Relaxed structures: P3m1 CuScS2(11-20) on F-43m BAs(111)B

2 cells of CuScS2(11-20) on 8 of BAs(111)B, with [1-100] along [10-1]; the film is strained by +4.8% and −2.1% in the plane and −0.8% along its normal. The learned potential PET-MAD placed the film on the substrate, for up to three pairs of terminations. DFT then relaxed up to 6 Å on each side of the interface, with the rest of the substrate held and the rest of the film rigid, and the same atoms of each slab alone.

The interface (64 As, 64 B, 24 Cu, 48 S and 24 Sc atoms), relaxed in r2SCAN+rVV10:
224
Lattice="6.7606 0 0 0 11.7097 0 0 0 56" pbc="T T F"
B 1.694 1.057 6.7
B 0.07 3.866 6.699
B 3.316 3.871 6.701
B 5.074 6.912 6.7
B 3.451 9.72 6.699
B 6.696 9.726 6.701
As 3.495 1.893 6.84
As 6.648 1.885 6.842
As 1.692 5.016 6.841
As 0.115 7.748 6.84
As 3.268 7.74 6.842
As 5.073 10.87 6.841
As 5.074 4.883 6.901
As 1.694 10.738 6.901
B 3.39 1.949 8.991
B 6.756 1.949 8.99
B 1.693 4.89 8.989
B 5.074 4.881 9.047
B 0.009 7.804 8.991
B 3.376 7.804 8.99
B 1.694 10.736 9.047
B 5.074 10.744 8.989
As 3.387 0.005 9.695
As 6.76 0.005 9.696
As 1.693 2.931 9.682
As 5.073 2.926 9.696
As 0.007 5.86 9.695
As 3.38 5.86 9.696
As 1.693 8.781 9.696
As 5.073 8.786 9.682
B 0 0 11.753
B 3.38 0 11.753
B 1.69 2.927 11.753
B 5.07 2.927 11.753
B 0 5.855 11.753
B 3.38 5.855 11.753
B 1.69 8.782 11.753
B 5.07 8.782 11.753
As 1.69 0.976 12.443
As 5.07 0.976 12.443
As 0 3.903 12.443
As 3.38 3.903 12.443
As 1.69 6.831 12.443
As 5.07 6.831 12.443
As 0 9.758 12.443
As 3.38 9.758 12.443
B 1.69 0.976 14.513
B 5.07 0.976 14.513
B 0 3.903 14.513
B 3.38 3.903 14.513
B 1.69 6.831 14.513
B 5.07 6.831 14.513
B 0 9.758 14.513
B 3.38 9.758 14.513
As 0 1.952 15.203
As 3.38 1.952 15.203
As 1.69 4.879 15.203
As 5.07 4.879 15.203
As 0 7.807 15.203
As 3.38 7.807 15.203
As 1.69 10.734 15.203
As 5.07 10.734 15.203
B 0 1.952 17.273
B 3.38 1.952 17.273
B 1.69 4.879 17.273
B 5.07 4.879 17.273
B 0 7.807 17.273
B 3.38 7.807 17.273
B 1.69 10.734 17.273
B 5.07 10.734 17.273
As 0 0 17.963
As 3.38 0 17.963
As 1.69 2.927 17.963
As 5.07 2.927 17.963
As 0 5.855 17.963
As 3.38 5.855 17.963
As 1.69 8.782 17.963
As 5.07 8.782 17.963
B 0 0 20.033
B 3.38 0 20.033
B 1.69 2.927 20.033
B 5.07 2.927 20.033
B 0 5.855 20.033
B 3.38 5.855 20.033
B 1.69 8.782 20.033
B 5.07 8.782 20.033
As 1.69 0.976 20.723
As 5.07 0.976 20.723
As 0 3.903 20.723
As 3.38 3.903 20.723
As 1.69 6.831 20.723
As 5.07 6.831 20.723
As 0 9.758 20.723
As 3.38 9.758 20.723
B 1.663 0.956 22.777
B 5.076 0.965 22.775
B 3.387 3.927 22.779
B 6.754 3.906 22.805
B 1.694 6.835 22.799
B 5.08 6.838 22.816
B 0.002 9.745 22.802
B 3.389 9.762 22.784
As 3.365 1.951 23.344
As 6.744 1.948 23.482
As 1.696 4.871 23.473
As 5.071 4.888 23.54
As 0.015 7.803 23.539
As 3.384 7.817 23.477
As 1.693 10.716 23.469
As 5.079 10.743 23.496
B 3.368 1.973 25.323
B 1.719 4.93 25.525
B 3.366 7.832 25.524
B 1.661 10.72 25.527
B 6.744 1.865 25.568
B 0.044 7.785 25.644
B 5.133 10.765 25.596
B 5.051 4.945 25.674
As 3.357 0.009 26.134
As 1.655 2.932 26.178
As 5.016 2.918 26.174
As 5.066 8.793 26.225
As 3.338 5.934 26.324
As 0.067 5.819 26.425
As 1.743 8.793 26.37
As 0.063 11.682 26.38
B 3.192 1.855 27.075
B 5.03 8.984 28.264
Cu 4.358 2.644 28.483
Cu 2.397 8.91 28.691
Sc 1.869 6.015 28.827
Sc 1.582 0.567 28.855
S 4.157 10.393 29.008
S 6.351 1.863 29.147
S 6.043 7.76 29.097
S 3.84 4.68 29.238
S 2.758 7.65 30.643
S 0.708 10.727 30.629
S 2.955 1.73 30.692
S 0.542 4.891 30.685
Sc 5.237 0.279 30.795
Cu 0.83 2.658 30.846
Sc 5.039 6.081 30.793
Cu 0.593 8.502 30.8
Cu 4.055 2.588 32.546
Cu 3.965 8.414 32.507
Sc 1.817 0.273 32.591
S 6.259 1.808 32.62
Sc 1.691 6.163 32.579
S 6.193 7.684 32.631
S 4.001 10.668 32.607
S 3.898 4.835 32.678
Sc 5.142 0.283 34.432
S 2.863 1.817 34.431
Cu 0.647 2.599 34.432
S 0.592 4.846 34.431
Sc 5.142 6.138 34.432
S 2.863 7.672 34.431
Cu 0.647 8.454 34.432
S 0.592 10.701 34.431
Sc 1.762 0.283 36.28
S 6.244 1.817 36.28
Cu 4.028 2.599 36.28
S 3.972 4.846 36.28
Sc 1.762 6.138 36.28
S 6.244 7.672 36.28
Cu 4.028 8.454 36.28
S 3.972 10.701 36.28
Sc 5.142 0.283 38.129
S 2.863 1.817 38.128
Cu 0.647 2.599 38.128
S 0.592 4.846 38.128
Sc 5.142 6.138 38.129
S 2.863 7.672 38.128
Cu 0.647 8.454 38.128
S 0.592 10.701 38.128
Sc 1.762 0.283 39.977
S 6.244 1.817 39.976
Cu 4.028 2.599 39.977
S 3.972 4.846 39.976
Sc 1.762 6.138 39.977
S 6.244 7.672 39.976
Cu 4.028 8.454 39.977
S 3.972 10.701 39.976
Sc 5.142 0.283 41.825
S 2.863 1.817 41.825
Cu 0.647 2.599 41.825
S 0.592 4.846 41.825
Sc 5.142 6.138 41.825
S 2.863 7.672 41.825
Cu 0.647 8.454 41.825
S 0.592 10.701 41.825
Sc 1.762 0.283 43.674
S 6.244 1.817 43.673
Cu 4.028 2.599 43.673
S 3.972 4.846 43.673
Sc 1.762 6.138 43.674
S 6.244 7.672 43.673
Cu 4.028 8.454 43.673
S 3.972 10.701 43.673
Sc 5.134 0.296 45.451
S 2.855 1.791 45.497
Cu 0.684 2.624 45.506
S 0.59 4.868 45.53
Sc 5.134 6.151 45.451
S 2.855 7.645 45.497
Cu 0.684 8.479 45.506
S 0.59 10.723 45.53
S 3.916 4.81 47.281
S 3.916 10.665 47.281
S 6.261 1.867 47.38
Cu 3.985 2.567 47.377
S 6.261 7.722 47.38
Cu 3.985 8.422 47.377
Sc 1.678 0.244 47.547
Sc 1.678 6.099 47.547
Cu 1.106 2.912 48.713
Cu 1.106 8.767 48.713
Sc 5.068 0.317 48.898
Sc 5.068 6.172 48.898
S 2.961 1.706 49.236
S 2.961 7.561 49.236
S 0.374 4.909 49.346
S 0.374 10.764 49.346

The strained slab of P3m1 CuScS2(11-20) alone (24 Cu, 48 S and 24 Sc atoms), relaxed in r2SCAN+rVV10:
96
Lattice="6.7606 0 0 0 11.7097 0 0 0 34.56" pbc="T T F"
S 3.889 4.9 6.958
S 6.533 7.425 7.03
S 3.685 10.822 7.019
S 6.289 1.723 7.134
Sc 1.643 0.387 7.442
Sc 1.779 6.09 7.452
Cu 4.452 2.894 7.673
Sc 5.187 6.139 8.725
Sc 5.006 0.262 8.791
Cu 0.564 8.376 8.902
Cu 2.806 9.858 8.861
S 2.856 1.882 9.014
Cu 0.583 2.549 8.991
S 2.924 7.597 9.038
S 0.591 4.775 9.11
S 0.548 10.643 9.071
S 4.026 4.869 10.802
S 6.274 7.645 10.847
S 3.938 10.685 10.812
Sc 1.721 0.332 10.919
S 6.224 1.774 10.876
Cu 4.067 2.627 10.887
Sc 1.791 6.122 10.918
Cu 4.12 8.421 10.92
Sc 5.148 0.265 12.696
S 2.869 1.799 12.695
Cu 0.653 2.581 12.696
S 0.597 4.828 12.695
Sc 5.148 6.12 12.696
S 2.869 7.654 12.695
Cu 0.653 8.436 12.696
S 0.597 10.682 12.695
Sc 1.768 0.265 14.544
S 6.249 1.799 14.544
Cu 4.033 2.581 14.544
S 3.978 4.828 14.544
Sc 1.768 6.12 14.544
S 6.249 7.654 14.544
Cu 4.033 8.436 14.544
S 3.978 10.682 14.544
Sc 5.148 0.265 16.393
S 2.869 1.799 16.392
Cu 0.653 2.581 16.392
S 0.597 4.828 16.392
Sc 5.148 6.12 16.393
S 2.869 7.654 16.392
Cu 0.653 8.436 16.392
S 0.597 10.682 16.392
Sc 1.768 0.265 18.241
S 6.249 1.799 18.24
Cu 4.033 2.581 18.241
S 3.978 4.828 18.24
Sc 1.768 6.12 18.241
S 6.249 7.654 18.24
Cu 4.033 8.436 18.241
S 3.978 10.682 18.24
Sc 5.148 0.265 20.089
S 2.869 1.799 20.089
Cu 0.653 2.581 20.089
S 0.597 4.828 20.089
Sc 5.148 6.12 20.089
S 2.869 7.654 20.089
Cu 0.653 8.436 20.089
S 0.597 10.682 20.089
Sc 1.768 0.265 21.938
S 6.249 1.799 21.937
Cu 4.033 2.581 21.937
S 3.978 4.828 21.937
Sc 1.768 6.12 21.938
S 6.249 7.654 21.937
Cu 4.033 8.436 21.937
S 3.978 10.682 21.937
Sc 5.139 0.278 23.715
Sc 5.139 6.132 23.715
S 2.861 1.772 23.761
Cu 0.69 2.606 23.77
S 0.595 4.85 23.794
S 2.861 7.627 23.761
Cu 0.69 8.461 23.77
S 0.595 10.705 23.794
S 3.921 4.792 25.545
S 3.921 10.646 25.545
S 6.267 1.849 25.644
Cu 3.991 2.549 25.641
S 6.267 7.704 25.644
Cu 3.991 8.404 25.641
Sc 1.683 0.226 25.811
Sc 1.683 6.081 25.811
Cu 1.112 2.894 26.977
Cu 1.112 8.749 26.977
Sc 5.074 0.299 27.162
Sc 5.074 6.154 27.162
S 2.967 1.688 27.5
S 2.967 7.543 27.5
S 0.38 4.891 27.61
S 0.38 10.746 27.61

The interface (64 As, 64 B, 24 Cu, 48 S and 24 Sc atoms), relaxed in r2SCAN+rVV10:
224
Lattice="6.7606 0 0 0 11.7097 0 0 0 57.6" pbc="T T F"
As 5.098 2.957 6.577
As 1.717 8.812 6.577
B 3.592 2.073 8.065
B 6.554 2.083 8.077
B 5.088 4.651 8.129
B 0.211 7.928 8.065
B 3.174 7.938 8.077
B 1.708 10.505 8.129
B 1.708 4.896 8.36
B 5.089 10.751 8.36
As 0.042 0.033 8.589
As 3.377 0.029 8.588
As 1.701 2.927 8.589
As 3.423 5.888 8.589
As 6.758 5.883 8.588
As 5.081 8.782 8.589
As 5.051 2.939 9.223
As 1.671 8.794 9.223
B 0.003 0.014 10.794
B 3.379 0.015 10.792
B 1.688 2.916 10.811
B 3.383 5.869 10.794
B 6.76 5.87 10.792
B 5.068 8.77 10.811
B 5.074 2.915 11.142
B 1.693 8.77 11.142
As 1.693 0.97 11.511
As 5.073 6.825 11.511
As 5.07 0.942 11.572
As 0.022 3.932 11.569
As 3.355 3.919 11.564
As 1.689 6.797 11.572
As 3.402 9.787 11.569
As 6.735 9.773 11.564
B 1.69 0.976 13.626
B 5.07 0.976 13.626
B 0 3.903 13.626
B 3.38 3.903 13.626
B 1.69 6.831 13.626
B 5.07 6.831 13.626
B 0 9.758 13.626
B 3.38 9.758 13.626
As 0 1.952 14.316
As 3.38 1.952 14.316
As 1.69 4.879 14.316
As 5.07 4.879 14.316
As 0 7.807 14.316
As 3.38 7.807 14.316
As 1.69 10.734 14.316
As 5.07 10.734 14.316
B 0 1.952 16.386
B 3.38 1.952 16.386
B 1.69 4.879 16.386
B 5.07 4.879 16.386
B 0 7.807 16.386
B 3.38 7.807 16.386
B 1.69 10.734 16.386
B 5.07 10.734 16.386
As 0 0 17.076
As 3.38 0 17.076
As 1.69 2.927 17.076
As 5.07 2.927 17.076
As 0 5.855 17.076
As 3.38 5.855 17.076
As 1.69 8.782 17.076
As 5.07 8.782 17.076
B 0 0 19.146
B 3.38 0 19.146
B 1.69 2.927 19.146
B 5.07 2.927 19.146
B 0 5.855 19.146
B 3.38 5.855 19.146
B 1.69 8.782 19.146
B 5.07 8.782 19.146
As 1.69 0.976 19.836
As 5.07 0.976 19.836
As 0 3.903 19.836
As 3.38 3.903 19.836
As 1.69 6.831 19.836
As 5.07 6.831 19.836
As 0 9.758 19.836
As 3.38 9.758 19.836
B 1.69 0.976 21.906
B 5.07 0.976 21.906
B 0 3.903 21.906
B 3.38 3.903 21.906
B 1.69 6.831 21.906
B 5.07 6.831 21.906
B 0 9.758 21.906
B 3.38 9.758 21.906
As 0 1.952 22.596
As 3.38 1.952 22.596
As 1.69 4.879 22.596
As 5.07 4.879 22.596
As 0 7.807 22.596
As 3.38 7.807 22.596
As 1.69 10.734 22.596
As 5.07 10.734 22.596
B 3.376 1.949 24.558
B 6.754 7.812 24.561
B 6.716 1.943 24.713
B 1.691 4.877 24.698
B 5.063 4.881 24.714
B 3.383 7.81 24.716
B 1.683 10.749 24.721
B 5.068 10.717 24.723
As 1.696 2.884 25.293
As 0.008 5.903 25.334
As 1.645 8.77 25.34
As 3.388 0.051 25.37
As 4.991 2.917 25.407
As 3.376 5.863 25.387
As 5.117 8.745 25.413
As 6.738 11.701 25.412
B 2.331 2.526 27.185
B 0.044 6.66 27.244
B 3.395 0.863 27.295
B 4.236 2.533 27.339
B 5.861 8.27 27.34
B 0.95 8.425 27.255
B 3.443 5.82 27.444
B 6.637 11.674 27.485
As 1.569 0.927 28.14
As 1.834 6.875 28.173
As 3.097 3.988 28.3
As 5.133 6.599 28.398
As 0.072 9.816 28.443
As 5.08 0.949 28.455
S 1.497 0.813 30.42
S 1.394 6.633 30.393
Sc 5.811 8.135 30.547
S 3.693 9.458 30.532
Cu 1.482 10.216 30.51
Cu 2.069 4.472 30.615
Sc 5.976 2.072 30.83
S 4.144 3.618 30.95
S 0.643 3.612 32.341
Sc 2.718 8.012 32.34
Cu 4.875 10.195 32.334
S 4.916 6.672 32.397
S 0.386 9.478 32.384
Sc 2.835 2.149 32.457
S 4.962 0.712 32.555
Cu 5.296 4.46 32.685
S 1.608 0.767 34.237
S 1.567 6.65 34.207
Sc 6.115 7.939 34.24
Cu 1.603 10.221 34.235
Sc 6.182 2.075 34.33
S 3.853 3.613 34.337
Cu 1.668 4.406 34.282
S 3.803 9.461 34.275
S 4.967 0.775 36.109
Sc 2.757 2.068 36.109
S 0.479 3.602 36.109
Cu 5.023 4.383 36.109
S 4.967 6.63 36.109
Sc 2.757 7.923 36.109
S 0.479 9.457 36.109
Cu 5.023 10.238 36.109
S 1.587 0.775 37.957
Sc 6.138 2.068 37.958
S 3.859 3.602 37.957
Cu 1.643 4.383 37.957
S 1.587 6.63 37.957
Sc 6.138 7.923 37.958
S 3.859 9.457 37.957
Cu 1.643 10.238 37.957
S 4.967 0.775 39.805
Sc 2.757 2.068 39.806
S 0.479 3.602 39.805
Cu 5.023 4.383 39.806
S 4.967 6.63 39.805
Sc 2.757 7.923 39.806
S 0.479 9.457 39.805
Cu 5.023 10.238 39.806
S 1.587 0.775 41.654
Sc 6.138 2.068 41.654
S 3.859 3.602 41.654
Cu 1.643 4.383 41.654
S 1.587 6.63 41.654
Sc 6.138 7.923 41.654
S 3.859 9.457 41.654
Cu 1.643 10.238 41.654
S 4.967 0.775 43.502
Sc 2.757 2.068 43.503
S 0.479 3.602 43.502
Cu 5.023 4.383 43.502
S 4.967 6.63 43.502
Sc 2.757 7.923 43.503
S 0.479 9.457 43.502
Cu 5.023 10.238 43.502
S 1.587 0.775 45.35
Sc 6.138 2.068 45.351
S 3.859 3.602 45.35
Cu 1.643 4.383 45.351
S 1.587 6.63 45.35
Sc 6.138 7.923 45.351
S 3.859 9.457 45.35
Cu 1.643 10.238 45.351
Sc 2.749 2.08 47.128
Sc 2.749 7.935 47.128
S 4.965 0.798 47.207
S 0.471 3.575 47.174
Cu 5.06 4.408 47.184
S 4.965 6.653 47.207
S 0.471 9.43 47.174
Cu 5.06 10.263 47.184
S 1.531 0.739 48.959
S 1.531 6.594 48.959
S 3.876 3.652 49.057
Cu 1.6 4.351 49.054
S 3.876 9.507 49.057
Cu 1.6 10.206 49.054
Sc 6.053 2.029 49.225
Sc 6.053 7.884 49.225
Cu 5.482 4.697 50.391
Cu 5.482 10.552 50.391
Sc 2.683 2.102 50.576
Sc 2.683 7.957 50.576
S 0.576 3.49 50.914
S 0.576 9.345 50.914
S 4.75 0.839 51.023
S 4.75 6.694 51.023
